Relaxed crystal structures

Hf3ZrO8 (P1), relaxed in r2SCAN:
{"group": "P1", "cell": {"a": 5.041, "b": 5.069, "c": 5.256, "alpha": 90.09, "beta": 90.01, "gamma": 90.15}, "sites": [["Hf", "1a", 0, 0, 0], ["Hf", "1a", 0, 0.5007, 0.4353], ["Hf", "1a", 0.5346, 0.5004, 0.9356], ["Zr", "1a", 0.5329, 0.0008, 0.4989], ["O", "1a", 0.1954, 0.1417, 0.3358], ["O", "1a", 0.2008, 0.6429, 0.1035], ["O", "1a", 0.3369, 0.1406, 0.8374], ["O", "1a", 0.3373, 0.6371, 0.6027], ["O", "1a", 0.7301, 0.2514, 0.1981], ["O", "1a", 0.7312, 0.7498, 0.2353], ["O", "1a", 0.8069, 0.2504, 0.7001], ["O", "1a", 0.8076, 0.7491, 0.7367]]}

Hf3TiO8 (Fmm2), relaxed in r2SCAN:
{"group": "Fmm2", "cell": {"a": 6.987, "b": 7.189, "c": 10.409}, "sites": [["Hf", "4a", 0, 0, 0], ["Hf", "8b", 0.25, 0.25, 0.2497], ["Ti", "4a", 0, 0, 0.5092], ["O", "8d", 0.215, 0, 0.1579], ["O", "8c", 0, 0.202, 0.8433], ["O", "8d", 0.218, 0, 0.4104], ["O", "8c", 0, 0.2298, 0.5932]]}

Hf3ZrO8 (P2), relaxed in r2SCAN:
{"group": "P2", "cell": {"a": 4.924, "b": 5.739, "c": 5.227, "beta": 89.73}, "sites": [["Hf", "1a", 0, 0, 0], ["Hf", "1b", 0, 0.6419, 0.5], ["Hf", "1c", 0.5, 0.5012, 0], ["Zr", "1d", 0.5, 0.1394, 0.5], ["O", "2e", 0.2268, 0.7159, 0.8257], ["O", "2e", 0.223, 0.9276, 0.3256], ["O", "2e", 0.2742, 0.4293, 0.3268], ["O", "2e", 0.2742, 0.2165, 0.8293]]}
